Relaxed point defects in Al10Ge2O19 (Cmc21)

Each is one defect in a periodic cell, named by the atoms that it adds and removes. Nearby atoms may have rearranged, and its site needn't be the most stable one. Unless it was free, the lattice is the bulk crystal's, which may come from another functional.

Ge in place of one Al atom (Al79Ge17O152, charge +1), relaxed in r2SCAN:
248
Lattice="11.7314 0 -7.7546 11.7314 0 7.7546 2.9329 -15.2529 0" pbc="T T T"
O 11.744 -0.778 -6.913
O 14.669 -12.959 -6.749
O 14.665 -8.372 -6.664
Al 13.235 -1.814 -6.455
Al 10.221 -1.794 -6.425
Al 13.175 -9.601 -6.203
O 14.664 -5.991 -5.903
O 14.665 -2.95 -5.811
O 14.667 -10.578 -5.66
O 11.753 -2.968 -5.745
O 11.732 -10.464 -5.414
Al 11.73 -12.252 -5.078
Al 14.663 -12.244 -5.071
Al 17.597 -12.24 -5.076
Al 14.665 -4.421 -4.958
Al 8.793 -4.402 -4.943
Ge 8.796 -7.47 -4.758
Ge 14.664 -7.475 -4.763
O 16.16 -8.447 -4.652
O 10.249 -0.976 -4.744
O 13.193 -0.944 -4.731
O 16.136 -0.944 -4.732
O 10.291 -8.448 -4.649
O 13.168 -8.447 -4.65
O 10.247 -12.525 -4.185
O 13.216 -12.525 -4.185
O 16.113 -12.527 -4.18
O 19.08 -12.527 -4.18
Ge 11.727 -3.607 -4.124
Ge 17.602 -3.608 -4.125
O 7.309 -4.655 -3.965
O 10.283 -4.656 -3.969
O 13.184 -4.648 -3.967
O 16.145 -4.649 -3.967
Al 8.784 -0.862 -3.766
Al 11.687 -0.71 -3.843
Al 17.642 -0.71 -3.843
Ge 14.664 -0.84 -3.749
Al 11.73 -8.447 -3.639
Al 17.598 -8.445 -3.641
O 8.799 -6.65 -3.168
O 14.665 -6.645 -3.176
O 8.796 -14.466 -3.057
O 11.728 -14.499 -3.104
O 17.597 -14.473 -3.087
O 14.668 -14.456 -3.048
O 20.525 -14.457 -3.048
O 5.863 -2.293 -2.882
O 11.757 -2.284 -2.88
O 17.572 -2.286 -2.881
O 5.866 -6.883 -2.793
O 11.731 -6.878 -2.794
O 17.597 -6.879 -2.792
O 8.808 -2.204 -2.702
O 14.665 -2.204 -2.687
Al 7.29 -13.454 -2.541
Al 10.299 -13.452 -2.54
Al 13.142 -13.443 -2.539
Al 16.128 -13.395 -2.514
Al 19.066 -13.395 -2.514
Al 22.051 -13.445 -2.538
Al 7.351 -5.653 -2.332
Al 10.239 -5.652 -2.331
Al 13.215 -5.656 -2.338
Al 16.113 -5.655 -2.337
Al 19.09 -5.653 -2.33
O 5.865 -12.281 -1.965
O 11.726 -12.271 -1.97
O 17.597 -12.272 -1.972
O 5.867 -9.265 -2.015
O 11.73 -9.257 -2.009
O 17.596 -9.259 -2.013
O 8.795 -12.264 -1.875
O 14.66 -12.249 -1.867
O 20.532 -12.25 -1.866
O 5.863 -4.676 -1.785
O 11.73 -4.666 -1.798
O 17.599 -4.667 -1.797
O 14.664 -4.769 -1.57
O 8.795 -4.784 -1.546
O 20.534 -4.784 -1.545
Al 2.933 -3.011 -1.23
Al 5.864 -3.009 -1.206
Al 8.791 -2.998 -1.205
Al 11.719 -3.006 -1.195
Al 14.665 -3.016 -1.162
Al 17.61 -3.006 -1.196
Al 20.539 -2.998 -1.204
Al 5.866 -10.848 -1.064
Al 11.724 -10.844 -1.057
Al 17.596 -10.841 -1.055
Al 23.467 -10.847 -1.057
O 4.407 -14.284 -0.864
O 7.324 -14.284 -0.863
O 10.267 -14.277 -0.863
O 13.194 -14.267 -0.866
O 16.137 -14.269 -0.87
O 19.056 -14.269 -0.87
O 21.999 -14.267 -0.866
Ge 5.868 -7.783 -0.882
Ge 11.733 -7.778 -0.874
Ge 17.594 -7.778 -0.877
Ge 23.462 -7.783 -0.878
O 4.372 -6.807 -0.779
O 7.363 -6.804 -0.776
O 10.24 -6.797 -0.774
O 13.231 -6.797 -0.778
O 16.098 -6.796 -0.777
O 19.09 -6.801 -0.775
O 21.968 -6.803 -0.774
O 1.457 -2.732 -0.322
O 4.41 -2.731 -0.322
O 7.305 -2.717 -0.314
O 10.275 -2.726 -0.314
O 13.172 -2.718 -0.325
O 16.158 -2.717 -0.325
O 19.054 -2.725 -0.314
O 22.025 -2.717 -0.314
Ge 2.935 -11.651 -0.247
Ge 8.795 -11.65 -0.246
Ge 14.656 -11.644 -0.229
Ge 20.535 -11.643 -0.229
O 4.381 -10.596 -0.083
O 7.349 -10.595 -0.082
O 10.238 -10.59 -0.082
O 13.211 -10.59 -0.081
O 16.108 -10.593 -0.084
O 19.084 -10.591 -0.085
O 21.981 -10.591 -0.082
O 24.954 -10.592 -0.081
Al 2.935 -14.531 0.01
Al 8.796 -14.529 0.011
Al 14.663 -14.533 0.009
Al 20.53 -14.531 0.009
Al 5.865 -14.388 0.113
Al 11.731 -14.383 0.11
Al 17.597 -14.383 0.115
Al 23.463 -14.383 0.11
Al 2.933 -6.815 0.228
Al 8.8 -6.805 0.237
Al 14.664 -6.816 0.242
Al 20.53 -6.805 0.237
O 5.865 -8.596 0.711
O 11.732 -8.593 0.716
O 17.593 -8.597 0.712
O 23.463 -8.596 0.715
O 2.933 -0.75 0.802
O 5.854 -0.777 0.842
O 11.732 -0.789 0.812
O 14.664 -0.757 0.753
O 17.597 -0.787 0.812
O 8.799 -0.749 0.77
O 20.531 -0.749 0.77
O 8.794 -12.958 1.006
O 14.666 -12.964 1.006
O 20.526 -12.963 1.007
O 8.798 -8.369 1.089
O 14.662 -8.375 1.09
O 20.531 -8.369 1.089
O 5.865 -13.068 1.203
O 11.729 -13.043 1.178
O 17.597 -13.042 1.177
O 23.464 -13.043 1.178
Al 4.363 -1.814 1.299
Al 7.377 -1.793 1.33
Al 10.224 -1.798 1.33
Al 13.236 -1.796 1.332
Al 16.094 -1.796 1.331
Al 19.105 -1.797 1.33
Al 4.423 -9.598 1.546
Al 7.31 -9.596 1.547
Al 10.284 -9.598 1.552
Al 13.172 -9.601 1.554
Al 16.151 -9.602 1.552
Al 19.042 -9.597 1.551
Al 22.02 -9.598 1.553
O 8.8 -5.988 1.863
O 14.663 -5.993 1.862
O 20.528 -5.988 1.863
O 8.793 -2.977 1.9
O 14.665 -2.984 1.882
O 20.536 -2.976 1.9
O 5.845 -2.968 2.009
O 11.734 -2.993 1.986
O 17.596 -2.992 1.986
O 8.794 -10.578 2.095
O 14.662 -10.584 2.091
O 20.53 -10.581 2.09
O 5.866 -10.464 2.336
O 11.728 -10.465 2.34
O 17.598 -10.465 2.333
Al 11.73 -12.252 2.676
Al 17.597 -12.251 2.676
Al 8.798 -12.244 2.685
Al 14.664 -12.25 2.69
Al 20.529 -12.246 2.69
Al 8.806 -4.403 2.812
Al 14.665 -4.403 2.81
Ge 8.799 -7.47 2.998
Ge 14.664 -7.474 2.998
O 7.349 -0.977 3.011
O 10.268 -0.981 3.007
O 13.206 -0.976 3.002
O 16.124 -0.976 3.002
O 19.062 -0.98 3.007
O 13.169 -8.45 3.104
O 16.158 -8.452 3.103
O 7.303 -8.445 3.102
O 10.291 -8.45 3.106
O 19.034 -8.448 3.103
O 10.245 -12.526 3.57
O 13.214 -12.527 3.569
O 16.114 -12.525 3.569
O 19.079 -12.523 3.57
Ge 11.736 -3.599 3.619
Ge 17.594 -3.599 3.618
O 7.315 -4.657 3.786
O 10.29 -4.655 3.79
O 13.178 -4.659 3.786
O 16.152 -4.659 3.786
Al 11.738 -0.716 3.881
Al 17.591 -0.715 3.881
Al 8.814 -0.864 3.988
Al 14.665 -0.86 3.98
Al 11.73 -8.451 4.116
Al 17.596 -8.449 4.114
O 17.597 -14.5 4.648
O 14.665 -6.656 4.587
O 8.798 -6.65 4.588
O 11.734 -14.501 4.65
O 14.666 -14.467 4.697
O 11.736 -2.294 4.873
O 11.73 -6.883 4.963
O 14.665 -2.211 5.036
O 8.79 -2.206 5.053
Al 13.162 -13.453 5.214
Al 16.172 -13.455 5.213
Al 10.247 -5.653 5.423
Al 13.218 -5.659 5.418
Al 16.111 -5.658 5.418
O 11.733 -9.264 5.744
O 11.735 -12.274 5.785
O 14.667 -12.265 5.878
O 11.735 -4.676 5.97
O 14.665 -4.792 6.204
Al 11.735 -3.009 6.549
O 13.195 -14.278 6.891
O 13.227 -6.808 6.975
